Relaxed point defects in TaON (P21/c)

Each is one defect in a periodic cell, named by the atoms that it adds and removes. Nearby atoms may have rearranged, and its site needn't be the most stable one. Unless it was free, the lattice is the bulk crystal's, which may come from another functional.

O in place of one Ta atom (N32O33Ta31, charge -3), loosely relaxed in r2SCAN:
96
Lattice="-1.7339 0 10.2265 9.0755 0 5.1112 -0.8669 10.0697 5.1132" pbc="T T T"
O -0.052 1.813 1.827
N 2.375 1.188 2.54
Ta 0.771 2.254 3.562
O -0.447 0.856 4.315
O 4.528 0.878 4.311
O -0.438 5.907 4.332
N 1.32 3.709 4.989
N 1.878 1.275 5.149
N 6.835 1.277 5.229
N 1.865 6.259 5.245
O 3.645 4.132 5.894
Ta 0.403 0.227 6.211
Ta 5.359 0.22 6.199
Ta 0.384 5.239 6.225
Ta 5.369 5.254 6.218
Ta 2.359 2.726 6.544
Ta 7.388 2.718 6.592
Ta 2.372 7.813 6.574
O -0.853 1.675 6.835
O 4.08 1.618 6.881
O -0.872 6.642 6.906
O 4.12 6.666 6.875
N 0.904 3.778 7.553
N 5.862 3.816 7.576
N 1 8.713 7.709
N 1.425 1.233 7.81
N 6.386 1.23 7.78
N 1.454 6.208 7.756
N 6.437 6.267 7.762
O 3.214 3.392 8.439
O 3.311 8.456 8.418
O 8.156 3.421 8.522
Ta -0.103 2.232 8.804
Ta 4.921 2.289 8.77
Ta 4.946 7.338 8.763
Ta -0.015 7.355 8.752
Ta 1.948 4.799 9.091
Ta 6.911 4.825 9.128
Ta 1.934 9.773 9.104
O -1.336 0.917 9.3
O 3.678 0.882 9.446
O -1.296 5.876 9.443
O 3.682 5.91 9.427
N 0.495 3.719 10.121
N 5.433 3.741 10.125
N 5.391 8.779 10.114
N 0.429 8.781 10.169
N 5.981 1.289 10.329
N 1.015 6.325 10.315
N 5.985 6.33 10.329
N 1.061 1.242 10.426
O 2.804 4.19 11.001
O 7.723 4.171 11.024
O 7.717 9.098 10.953
O 2.778 9.163 10.988
Ta 4.511 0.231 11.347
Ta -0.482 5.269 11.314
Ta 4.521 5.278 11.332
O 0.297 0.59 11.474
Ta 6.489 2.74 11.679
Ta 1.567 2.823 11.679
Ta 1.511 7.771 11.683
Ta 6.534 7.826 11.651
O 3.277 1.682 11.986
O -1.711 6.697 11.968
O 3.239 6.667 11.991
N 0.058 3.82 12.676
N 5.015 3.81 12.672
N 0.052 8.848 12.661
N 5.018 8.848 12.675
N 5.544 1.231 12.898
N 0.58 6.264 12.89
N 5.527 6.255 12.902
O 2.381 8.417 13.543
O 2.349 3.395 13.561
O 7.321 3.408 13.56
O 7.308 8.41 13.584
Ta 4.073 2.276 13.892
Ta -0.889 7.325 13.905
Ta 4.07 7.316 13.881
Ta 6.063 4.813 14.238
Ta 6.058 9.836 14.224
Ta 1.059 4.81 14.26
Ta 1.09 9.798 14.256
O 2.8 5.899 14.556
N 4.593 3.743 15.226
N -0.236 8.667 15.175
N 4.591 8.779 15.233
N 5.103 6.329 15.447
O 6.868 4.217 16.146
O 1.966 9.2 16.136
O 6.884 9.219 16.132
Ta 5.645 7.783 16.789
N 4.206 8.851 17.804
O 6.49 8.409 18.664
Ta 5.272 9.829 19.412

O in place of one Ta atom (N32O33Ta31, charge -5), loosely relaxed in r2SCAN:
96
Lattice="-1.7339 0 10.2265 9.0755 0 5.1112 -0.8669 10.0697 5.1132" pbc="T T T"
O -0.084 1.813 1.869
N 2.254 1.204 2.82
Ta 0.738 2.284 3.649
O -0.479 0.846 4.331
O 4.538 0.854 4.322
O -0.441 5.912 4.354
N 1.323 3.731 5.02
N 1.871 1.28 5.157
N 6.844 1.279 5.227
N 1.865 6.274 5.246
O 3.651 4.147 5.874
Ta 0.386 0.208 6.177
Ta 5.374 0.212 6.194
Ta 0.4 5.242 6.236
Ta 5.358 5.246 6.213
Ta 2.371 2.698 6.533
Ta 7.389 2.714 6.602
Ta 2.369 7.828 6.566
O 4.118 1.633 6.842
O -0.853 1.688 6.818
O -0.874 6.648 6.912
O 4.124 6.682 6.864
N 1.453 1.16 7.603
N 0.921 3.754 7.559
N 5.861 3.822 7.573
N 1.006 8.711 7.692
N 6.394 1.216 7.779
N 1.451 6.18 7.769
N 6.421 6.266 7.779
O 3.248 3.379 8.405
O 3.316 8.449 8.417
O 8.112 3.424 8.557
Ta -0.007 2.237 8.748
Ta 4.933 2.284 8.762
Ta -0.009 7.334 8.75
Ta 4.937 7.337 8.774
Ta 1.928 4.736 9.137
Ta 6.898 4.837 9.147
Ta 1.929 9.745 9.136
O -1.281 0.877 9.267
O 3.809 0.782 9.365
O -1.323 5.904 9.45
O 3.672 5.898 9.424
N 1.482 1.618 9.864
N 5.438 3.732 10.128
N 0.388 3.784 10.142
N 5.396 8.772 10.118
N 0.423 8.769 10.164
N 6 1.29 10.343
N 1.015 6.33 10.317
N 5.957 6.32 10.345
O 2.778 4.138 10.972
O 7.701 9.108 10.98
O 2.775 9.159 11.009
O 7.719 4.187 11.053
Ta 4.524 0.211 11.343
Ta -0.479 5.232 11.33
Ta 4.467 5.239 11.325
Ta 1.465 2.619 11.647
O 0.436 0.984 11.685
Ta 6.49 2.739 11.693
Ta 1.496 7.765 11.702
Ta 6.517 7.815 11.656
O 3.23 1.615 11.998
O -1.721 6.693 11.991
O 3.225 6.655 11.989
N -0.008 3.798 12.697
N 4.987 3.795 12.668
N 0.034 8.828 12.666
N 5.01 8.834 12.676
N 5.534 1.237 12.9
N 5.504 6.235 12.901
N 0.588 6.252 12.895
O 2.346 3.393 13.549
O 2.379 8.407 13.539
O 7.3 3.41 13.581
O 7.3 8.408 13.588
Ta 4.056 2.271 13.887
Ta -0.87 7.342 13.924
Ta 4.054 7.31 13.878
Ta 1.066 4.777 14.229
Ta 6.055 4.8 14.239
Ta 6.044 9.824 14.232
Ta 1.084 9.874 14.235
O 2.796 5.894 14.54
N 4.575 3.736 15.217
N -0.234 8.719 15.184
N 4.592 8.757 15.24
N 5.087 6.32 15.455
O 1.964 9.23 16.13
O 6.857 9.2 16.146
O 6.829 4.236 16.168
Ta 5.642 7.757 16.804
N 4.222 8.856 17.812
O 6.483 8.384 18.691
Ta 5.322 9.852 19.418

O in place of one Ta atom (N32O33Ta31, charge +2, atomic moments summing to 0.8 μB), loosely relaxed in r2SCAN:
96
Lattice="-1.7339 0 10.2265 9.0755 0 5.1112 -0.8669 10.0697 5.1132" pbc="T T T"
O 0.019 1.781 1.851
N 2.416 0.918 2.589
Ta 0.727 2.296 3.611
O -0.425 0.838 4.332
O -0.44 5.897 4.312
O 4.56 0.925 4.427
N 1.358 3.808 5.021
N 1.866 1.344 5.213
N 6.886 1.275 5.238
N 1.911 6.383 5.225
O 3.652 4.21 5.927
Ta 0.366 0.256 6.213
Ta 5.43 5.194 6.214
Ta 0.352 5.289 6.239
Ta 5.411 0.262 6.285
Ta 7.439 2.679 6.605
Ta 2.381 2.795 6.602
O -0.824 1.726 6.787
Ta 2.601 7.734 6.754
O 4.11 1.695 6.901
O -0.896 6.681 6.937
O 4.154 6.679 6.904
N 1.246 9.884 7.024
N 5.907 3.802 7.593
N 0.938 3.919 7.579
N 1.435 1.232 7.79
N 6.424 1.245 7.807
N 6.426 6.279 7.775
N 1.371 6.453 7.803
O 3.207 3.414 8.479
O 3.145 8.47 8.537
O 8.177 3.397 8.574
Ta -0.122 2.248 8.756
Ta 4.919 2.314 8.774
Ta -0.196 7.228 8.838
Ta 4.968 7.357 8.838
Ta 6.895 4.833 9.142
O -1.35 0.933 9.214
Ta 1.958 4.843 9.153
O 3.654 0.84 9.397
O -1.307 5.822 9.443
O 3.652 5.941 9.446
Ta 2.042 9.922 9.421
N 0.518 8.762 10.028
N 0.527 3.673 10.124
N 5.422 3.765 10.139
N 5.35 8.807 10.153
N 0.974 1.214 10.344
N 5.956 1.301 10.325
N 5.977 6.341 10.333
N 0.951 6.289 10.353
O 0.235 0.075 10.778
O 7.727 9.067 10.908
O 2.769 4.168 11.017
O 7.729 4.227 11.041
O 2.763 9.25 11.164
Ta -0.465 5.139 11.321
Ta 4.492 5.271 11.344
Ta 4.512 0.231 11.354
Ta 1.552 2.718 11.69
Ta 6.476 2.759 11.671
Ta 1.493 7.732 11.706
Ta 6.51 7.842 11.652
O -1.751 6.646 11.865
O 3.245 1.64 12.007
O 3.205 6.686 11.998
N 0.098 3.701 12.698
N 4.981 3.8 12.679
N 0.028 8.844 12.685
N 5.027 8.854 12.721
N 5.548 1.239 12.879
N 0.533 6.19 12.868
N 5.515 6.247 12.892
O 7.317 3.43 13.533
O 2.345 3.329 13.579
O 2.336 8.388 13.586
O 7.346 8.444 13.568
Ta -1.04 7.236 13.673
Ta 4.109 2.288 13.893
Ta 4.072 7.313 13.888
Ta 1.128 4.78 14.243
Ta 6.019 4.788 14.224
Ta 1.133 9.795 14.257
Ta 6.049 9.85 14.256
O 2.821 5.875 14.549
N 4.596 3.727 15.249
N -0.14 7.863 15.301
N 4.557 8.781 15.256
N 5.114 6.318 15.434
O 6.886 4.169 16.132
O 1.893 9.249 16.138
O 6.887 9.205 16.122
Ta 5.588 7.783 16.768
N 4.14 8.852 17.835
O 6.483 8.434 18.598
Ta 5.253 9.848 19.413

O in place of one Ta atom (N32O33Ta31, charge -2, atomic moments summing to 0.8 μB), loosely relaxed in r2SCAN:
96
Lattice="-1.7339 0 10.2265 9.0755 0 5.1112 -0.8669 10.0697 5.1132" pbc="T T T"
O -0.052 1.949 1.777
N 2.526 1.048 2.365
N 1.482 0.524 2.574
Ta 0.622 2.37 3.627
O -0.499 0.89 4.342
O 4.522 0.863 4.312
O -0.447 5.906 4.337
N 1.287 3.744 4.984
N 1.879 1.306 5.077
N 6.829 1.286 5.209
N 1.878 6.246 5.229
O 3.639 4.124 5.861
Ta 0.398 0.219 6.17
Ta 5.379 0.226 6.204
Ta 0.38 5.241 6.228
Ta 5.364 5.242 6.194
Ta 2.364 2.703 6.523
Ta 2.422 7.748 6.499
Ta 7.34 2.724 6.562
O 4.096 1.626 6.85
O -0.84 1.686 6.825
O 4.123 6.678 6.827
O -0.866 6.666 6.914
N 0.925 3.772 7.537
N 5.851 3.83 7.571
N 1.446 1.188 7.678
O 1.048 8.593 7.652
N 6.397 1.232 7.765
N 1.435 6.215 7.76
N 6.417 6.274 7.757
O 3.218 3.378 8.42
O 3.269 8.415 8.42
O 8.081 3.407 8.6
Ta -0.047 2.225 8.781
Ta 4.919 2.288 8.761
Ta -0.061 7.275 8.781
Ta 4.951 7.356 8.762
Ta 1.955 4.791 9.074
Ta 6.866 4.873 9.151
Ta 2.005 9.731 9.202
O -1.304 0.907 9.282
O 3.734 0.826 9.388
O -1.325 5.907 9.449
O 3.687 5.918 9.402
N 5.425 3.746 10.127
N 0.433 3.803 10.089
N 0.45 8.762 10.118
N 5.393 8.788 10.112
N 1.236 1.411 10.168
N 5.991 1.298 10.321
N 0.988 6.314 10.321
N 5.976 6.349 10.331
O 2.802 4.196 10.952
O 7.71 9.139 10.976
O 2.763 9.168 10.998
O 7.708 4.205 11.054
Ta 4.529 0.221 11.325
Ta -0.5 5.21 11.328
Ta 4.508 5.278 11.321
Ta 1.584 2.769 11.518
Ta 6.494 2.742 11.683
Ta 1.482 7.74 11.701
Ta 6.533 7.845 11.654
O 3.292 1.672 11.938
O -1.714 6.696 11.978
O 3.222 6.668 11.978
N 0.058 3.693 12.661
N 4.996 3.809 12.664
N 0.032 8.824 12.653
N 5.014 8.847 12.675
N 5.551 1.234 12.886
N 0.562 6.203 12.884
N 5.52 6.256 12.891
O 2.34 3.341 13.512
O 2.356 8.397 13.545
O 7.312 3.415 13.577
O 7.335 8.438 13.573
Ta 4.069 2.28 13.856
Ta -0.892 7.324 13.907
Ta 4.054 7.314 13.87
Ta 1.08 4.747 14.217
Ta 6.043 4.804 14.224
Ta 6.043 9.833 14.228
Ta 1.065 9.837 14.254
O 2.796 5.867 14.518
N 4.566 3.74 15.205
N -0.257 8.689 15.203
N 4.592 8.768 15.229
N 5.085 6.328 15.438
O 1.959 9.207 16.135
O 6.881 9.207 16.129
O 6.812 4.266 16.161
Ta 5.644 7.768 16.791
N 4.205 8.856 17.804
O 6.482 8.394 18.682
Ta 5.297 9.847 19.402

O in place of one Ta atom (N32O33Ta31, charge -4, atomic moments summing to 0.8 μB), loosely relaxed in r2SCAN:
96
Lattice="-1.7339 0 10.2265 9.0755 0 5.1112 -0.8669 10.0697 5.1132" pbc="T T T"
O -0.118 1.796 1.906
N 2.317 1.231 2.734
Ta 0.745 2.283 3.643
O -0.466 0.847 4.34
O 4.533 0.862 4.32
O -0.446 5.919 4.351
N 1.315 3.727 5.013
N 1.874 1.277 5.153
N 6.84 1.279 5.233
N 1.863 6.27 5.241
O 3.643 4.14 5.884
Ta 0.397 0.211 6.19
Ta 5.365 0.215 6.198
Ta 0.392 5.243 6.231
Ta 5.358 5.248 6.214
Ta 2.368 2.706 6.536
Ta 7.375 2.716 6.612
Ta 2.369 7.823 6.565
O -0.847 1.679 6.831
O 4.102 1.631 6.854
O -0.874 6.649 6.908
O 4.12 6.673 6.869
N 0.911 3.763 7.558
N 5.849 3.822 7.581
N 1.453 1.181 7.675
N 1.002 8.733 7.679
N 6.38 1.219 7.785
N 1.45 6.198 7.76
N 6.426 6.267 7.773
O 3.215 3.366 8.439
O 3.311 8.446 8.418
O 8.122 3.435 8.56
Ta -0.014 7.344 8.745
Ta -0.041 2.233 8.761
Ta 4.925 2.28 8.772
Ta 4.939 7.334 8.768
Ta 1.931 4.769 9.116
Ta 6.896 4.835 9.146
Ta 1.935 9.75 9.115
O -1.279 0.911 9.301
O 3.796 0.781 9.376
O -1.316 5.9 9.448
O 3.673 5.894 9.422
N 1.46 1.49 9.986
N 5.431 3.732 10.133
N 0.412 3.755 10.129
N 5.402 8.78 10.109
N 0.433 8.771 10.157
N 6 1.288 10.344
N 1.01 6.322 10.311
N 5.959 6.326 10.34
O 2.766 4.156 10.991
O 7.718 4.185 11.047
O 7.714 9.105 10.965
O 2.778 9.155 10.996
Ta 4.526 0.209 11.344
Ta -0.482 5.233 11.322
Ta 4.484 5.245 11.33
O 0.266 1.075 11.625
Ta 1.51 2.69 11.663
Ta 6.491 2.739 11.692
Ta 1.506 7.755 11.683
Ta 6.525 7.821 11.651
O 3.24 1.615 12
O -1.719 6.687 11.988
O 3.233 6.652 11.985
N 0.008 3.8 12.69
N 4.992 3.792 12.672
N 0.044 8.821 12.653
N 5.017 8.835 12.672
N 5.545 1.232 12.905
N 5.517 6.233 12.899
N 0.587 6.251 12.888
O 2.391 8.39 13.529
O 2.351 3.397 13.55
O 7.307 3.411 13.57
O 7.308 8.412 13.581
Ta 4.062 2.271 13.893
Ta -0.878 7.331 13.915
Ta 4.071 7.303 13.876
Ta 1.066 4.787 14.234
Ta 6.058 4.797 14.241
Ta 1.107 9.802 14.222
Ta 6.052 9.827 14.23
O 2.799 5.893 14.545
N 4.575 3.738 15.223
N -0.236 8.707 15.179
N 4.602 8.758 15.236
N 5.095 6.318 15.455
O 1.971 9.205 16.125
O 6.874 9.201 16.14
O 6.84 4.22 16.162
Ta 5.648 7.762 16.799
N 4.218 8.85 17.81
O 6.493 8.406 18.68
Ta 5.299 9.84 19.417

N in place of one Ta atom (N33O32Ta31, charge +2), loosely relaxed in r2SCAN:
96
Lattice="-1.7339 0 10.2265 9.0755 0 5.1112 -0.8669 10.0697 5.1132" pbc="T T T"
O 0.008 1.784 1.852
N 2.33 1.032 2.642
Ta 0.729 2.284 3.636
O -0.426 0.832 4.339
O -0.436 5.947 4.331
O 4.537 0.903 4.403
N 1.344 3.773 5.01
N 1.86 1.309 5.237
N 6.86 1.267 5.23
N 1.895 6.393 5.183
O 3.661 4.175 5.904
Ta 0.38 0.238 6.212
Ta 5.43 5.193 6.204
Ta 0.389 5.299 6.206
Ta 5.396 0.25 6.269
Ta 7.436 2.67 6.602
Ta 2.381 2.786 6.59
Ta 2.551 7.682 6.559
O -0.824 1.696 6.811
O 4.132 6.674 6.833
O 4.104 1.667 6.901
O -0.9 6.66 6.936
N 1.12 9.963 7.12
N 5.914 3.802 7.585
N 0.938 3.917 7.574
N 6.426 1.229 7.799
N 1.428 1.253 7.813
N 6.398 6.278 7.777
N 1.388 6.464 7.769
O 3.121 8.453 8.443
O 3.217 3.401 8.462
O 8.177 3.407 8.569
Ta -0.147 2.217 8.775
Ta 4.953 2.324 8.764
Ta -0.194 7.208 8.82
Ta 4.925 7.352 8.804
Ta 1.953 4.811 9.142
Ta 6.909 4.844 9.14
O -1.359 0.912 9.277
Ta 2.042 9.864 9.347
O 3.688 0.873 9.411
O 3.636 5.923 9.417
O -1.327 5.843 9.492
N 0.522 8.729 10.005
N 0.521 3.603 10.129
N 5.44 3.764 10.131
N 5.334 8.792 10.133
N 5.98 1.295 10.325
N 0.945 6.237 10.347
N 5.951 6.339 10.323
N 0.945 1.066 10.414
O 7.704 9.06 10.925
O 2.773 4.142 11
O 7.745 4.22 11.035
O 2.754 9.225 11.115
Ta 4.531 0.216 11.35
Ta 4.491 5.25 11.333
Ta -0.488 5.167 11.374
Ta 6.49 7.822 11.647
Ta 1.538 2.703 11.69
Ta 6.492 2.757 11.665
Ta 1.504 7.687 11.67
O 3.23 1.606 12
O -1.716 6.654 12.03
O 3.215 6.666 11.982
N 0.096 3.723 12.701
N 4.992 3.783 12.67
N 0.079 8.822 12.662
N 5.015 8.84 12.713
N 5.55 1.228 12.881
N 0.545 6.216 12.894
N 5.517 6.228 12.894
O 7.331 3.421 13.537
O 2.342 3.327 13.555
O 2.352 8.354 13.569
O 7.346 8.43 13.561
Ta -0.943 7.333 13.844
Ta 4.098 2.277 13.881
Ta 4.09 7.294 13.894
Ta 1.223 9.837 14.146
Ta 1.112 4.777 14.247
Ta 6.024 4.775 14.233
Ta 6.055 9.832 14.251
O 2.83 5.862 14.539
N 4.595 3.718 15.235
N 4.59 8.764 15.258
N -0.354 8.881 15.368
N 5.136 6.308 15.452
O 6.878 4.177 16.148
O 1.959 9.187 16.096
O 6.915 9.177 16.12
N -0.462 10.038 16.073
Ta 5.624 7.769 16.806
N 4.158 8.838 17.829
O 6.497 8.436 18.636
Ta 5.231 9.829 19.413

N in place of one Ta atom (N33O32Ta31, charge +4), loosely relaxed in r2SCAN:
96
Lattice="-1.7339 0 10.2265 9.0755 0 5.1112 -0.8669 10.0697 5.1132" pbc="T T T"
O 0.034 1.794 1.88
N 2.363 1.003 2.617
Ta 0.706 2.311 3.666
O -0.433 0.833 4.348
O -0.444 5.949 4.336
O 4.539 0.91 4.407
N 1.339 3.791 5.016
N 1.857 1.311 5.225
N 6.89 1.282 5.241
N 1.893 6.403 5.172
O 3.662 4.167 5.897
Ta 0.371 0.24 6.21
Ta 5.431 5.188 6.201
Ta 0.38 5.301 6.207
Ta 5.407 0.254 6.266
Ta 7.456 2.681 6.618
Ta 2.384 2.783 6.587
Ta 2.558 7.641 6.564
O -0.831 1.705 6.8
O 4.13 6.656 6.844
O 4.108 1.654 6.905
O -0.897 6.677 6.933
N 1.144 9.972 7.132
N 5.92 3.801 7.585
N 0.935 3.913 7.569
N 1.424 1.249 7.803
N 6.439 1.23 7.806
N 6.392 6.281 7.783
N 1.386 6.453 7.765
O 3.116 8.452 8.443
O 3.217 3.398 8.455
O 8.17 3.413 8.59
Ta -0.14 2.248 8.741
Ta 4.951 2.328 8.76
Ta -0.198 7.205 8.822
Ta 4.918 7.349 8.809
Ta 1.957 4.811 9.133
Ta 6.9 4.853 9.15
O -1.336 0.925 9.27
O 3.683 0.871 9.416
O 3.637 5.924 9.421
Ta 2.053 9.832 9.396
O -1.331 5.842 9.495
N 0.515 8.722 10.01
N 0.514 3.602 10.126
N 5.432 3.767 10.128
N 5.342 8.802 10.129
N 5.966 1.289 10.336
N 0.944 6.229 10.34
N 5.948 6.353 10.329
N 0.963 1.073 10.418
O 7.708 9.104 10.944
O 2.778 4.137 10.99
O 7.734 4.229 11.043
O 2.764 9.213 11.122
Ta 4.515 0.201 11.339
Ta 4.491 5.258 11.331
Ta -0.49 5.161 11.37
Ta 1.558 2.734 11.685
Ta 6.491 2.767 11.66
Ta 1.494 7.667 11.677
Ta 6.504 7.828 11.655
O 3.209 1.571 12.009
O -1.725 6.647 12.033
O 3.21 6.653 11.986
N 0.099 3.71 12.705
N 4.975 3.786 12.669
N 0.068 8.815 12.657
N 5.014 8.834 12.703
N 5.558 1.236 12.902
N 0.539 6.205 12.889
N 5.527 6.233 12.896
O 2.347 3.332 13.545
O 7.324 3.426 13.526
O 2.353 8.348 13.555
O 7.346 8.434 13.567
Ta -0.953 7.316 13.83
Ta 4.088 2.283 13.887
Ta 4.084 7.283 13.889
Ta 1.238 9.825 14.118
Ta 1.115 4.774 14.246
Ta 6.027 4.776 14.232
Ta 6.057 9.829 14.259
O 2.826 5.861 14.543
N 4.599 3.712 15.239
N 4.579 8.754 15.25
N -0.363 8.912 15.362
N 5.131 6.302 15.451
N -0.447 10.055 16.037
O 6.881 4.174 16.148
O 1.935 9.169 16.068
O 6.903 9.174 16.123
Ta 5.621 7.762 16.806
N 4.134 8.838 17.813
O 6.492 8.44 18.644
Ta 5.26 9.841 19.423

N in place of one Ta atom (N33O32Ta31, charge -2), loosely relaxed in r2SCAN:
96
Lattice="-1.7339 0 10.2265 9.0755 0 5.1112 -0.8669 10.0697 5.1132" pbc="T T T"
O -0.038 1.815 1.825
N 2.369 1.208 2.547
Ta 0.753 2.259 3.598
O -0.45 0.854 4.311
O 4.522 0.887 4.317
O -0.439 5.903 4.322
N 1.319 3.704 4.992
N 1.864 1.266 5.171
N 6.842 1.274 5.23
N 1.857 6.255 5.24
O 3.642 4.128 5.901
Ta 0.393 0.217 6.214
Ta 5.359 0.219 6.197
Ta 0.374 5.239 6.219
Ta 5.375 5.249 6.216
Ta 2.36 2.724 6.55
Ta 7.391 2.71 6.591
Ta 2.382 7.789 6.573
O -0.857 1.686 6.808
O 4.066 1.603 6.894
O -0.87 6.648 6.898
O 4.124 6.665 6.872
N 0.896 3.779 7.546
N 5.866 3.81 7.575
N 1.017 8.715 7.69
N 1.391 1.222 7.842
N 6.383 1.23 7.777
N 1.455 6.203 7.751
N 6.439 6.265 7.754
O 3.21 3.391 8.438
O 3.315 8.458 8.414
O 8.159 3.409 8.531
Ta -0.017 7.354 8.739
Ta -0.129 2.252 8.757
Ta 4.915 2.287 8.767
Ta 4.948 7.339 8.759
Ta 1.952 4.798 9.086
Ta 6.908 4.826 9.123
Ta 1.938 9.764 9.114
O -1.323 0.922 9.285
O -1.282 5.859 9.433
O 3.681 5.913 9.422
O 3.638 0.896 9.47
N 0.521 3.653 10.125
N 5.427 3.743 10.118
N 5.393 8.783 10.109
N 0.427 8.774 10.158
N 5.966 1.284 10.32
N 1.007 6.306 10.309
N 5.992 6.336 10.321
N 1.023 1.217 10.608
O 7.726 9.1 10.94
O 2.823 4.214 10.999
O 7.716 4.177 11.015
O 2.773 9.158 10.971
Ta 4.511 0.227 11.347
Ta -0.49 5.262 11.313
Ta 4.534 5.29 11.327
N 0.289 0.699 11.535
Ta 6.538 7.835 11.643
Ta 6.477 2.744 11.662
Ta 1.621 2.883 11.729
Ta 1.51 7.755 11.666
O 3.261 1.674 12.009
O -1.709 6.69 11.962
O 3.242 6.671 11.992
N 0.075 3.818 12.684
N 5.016 3.814 12.669
N 0.061 8.836 12.651
N 5.017 8.847 12.67
N 5.546 1.233 12.894
N 0.578 6.261 12.886
N 5.534 6.261 12.899
O 7.327 3.415 13.528
O 2.378 8.427 13.527
O 2.378 3.428 13.582
O 7.312 8.411 13.575
Ta 4.086 2.273 13.901
Ta -0.893 7.32 13.9
Ta 4.075 7.311 13.878
Ta 6.062 4.818 14.233
Ta 1.1 9.759 14.24
Ta 6.053 9.833 14.218
Ta 1.057 4.818 14.271
O 2.796 5.912 14.562
N 4.603 3.742 15.229
N -0.232 8.663 15.175
N 4.583 8.778 15.229
N 5.111 6.325 15.439
O 6.878 4.208 16.137
O 1.955 9.205 16.13
O 6.881 9.215 16.123
Ta 5.642 7.78 16.784
N 4.208 8.848 17.8
O 6.495 8.41 18.653
Ta 5.273 9.823 19.404

N in place of one Ta atom (N33O32Ta31, charge -4), loosely relaxed in r2SCAN:
96
Lattice="-1.7339 0 10.2265 9.0755 0 5.1112 -0.8669 10.0697 5.1132" pbc="T T T"
O -0.064 1.801 1.806
N 2.288 1.119 2.644
Ta 0.76 2.264 3.576
O -0.447 0.846 4.304
O 4.559 0.851 4.32
O -0.435 5.912 4.338
N 1.314 3.734 4.995
N 1.848 1.302 5.193
N 6.844 1.287 5.22
N 1.887 6.287 5.25
O 3.649 4.14 5.883
Ta 0.39 0.231 6.222
Ta 5.376 0.228 6.203
Ta 0.402 5.273 6.231
Ta 5.361 5.258 6.212
Ta 2.357 2.727 6.549
Ta 7.393 2.719 6.583
Ta 2.403 7.883 6.558
O -0.847 1.707 6.837
O 4.097 1.64 6.856
O -0.885 6.656 6.907
O 4.108 6.681 6.851
N 1.558 9.914 7.139
N 0.922 3.814 7.567
N 5.868 3.824 7.57
N 0.826 8.861 7.647
N 1.436 1.215 7.726
N 6.39 1.234 7.772
N 1.435 6.286 7.772
N 6.421 6.27 7.765
O 3.218 3.391 8.437
O 3.265 8.385 8.434
O 8.144 3.406 8.536
Ta -0.037 2.235 8.818
Ta 4.924 2.301 8.763
Ta 4.928 7.348 8.762
Ta -0.038 7.373 8.769
Ta 1.939 4.817 9.11
Ta 6.907 4.835 9.135
Ta 1.958 9.815 9.185
O -1.314 0.914 9.28
O 3.737 0.852 9.401
O 3.685 5.883 9.422
O -1.298 5.947 9.456
N 5.443 3.743 10.125
N 0.428 3.795 10.123
N 5.392 8.784 10.105
N 1.213 1.395 10.205
N 0.422 8.791 10.195
N 6.002 1.303 10.328
N 1.021 6.336 10.326
N 5.962 6.33 10.33
O 2.781 4.145 10.986
O 7.726 4.197 11.034
O 7.703 9.111 10.964
O 2.792 9.17 11.007
Ta 4.536 0.226 11.324
Ta -0.466 5.247 11.327
Ta 4.489 5.257 11.326
Ta 1.511 2.692 11.609
Ta 6.517 7.823 11.645
Ta 6.503 2.75 11.688
Ta 1.5 7.781 11.7
O 3.25 1.621 11.983
O -1.712 6.7 11.982
O 3.23 6.66 11.982
N 0.035 3.765 12.68
N 5.004 3.806 12.67
N 0.043 8.847 12.68
N 5.011 8.848 12.667
N 5.548 1.24 12.891
N 0.582 6.24 12.892
N 5.512 6.249 12.897
O 2.378 8.411 13.526
O 2.334 3.348 13.559
O 7.321 3.432 13.578
O 7.28 8.413 13.585
Ta 4.071 2.28 13.878
Ta -0.877 7.328 13.911
Ta 4.059 7.321 13.874
Ta 1.072 4.775 14.243
Ta 6.062 4.814 14.235
Ta 6.057 9.842 14.22
Ta 1.073 9.848 14.263
O 2.805 5.882 14.536
N 4.589 3.747 15.215
N -0.247 8.693 15.17
N 4.617 8.773 15.223
N 5.093 6.33 15.449
O 2.065 9.141 16.048
O 6.87 9.228 16.149
O 6.854 4.241 16.151
Ta 5.648 7.774 16.794
N 4.211 8.857 17.802
O 6.487 8.4 18.68
Ta 5.294 9.844 19.403
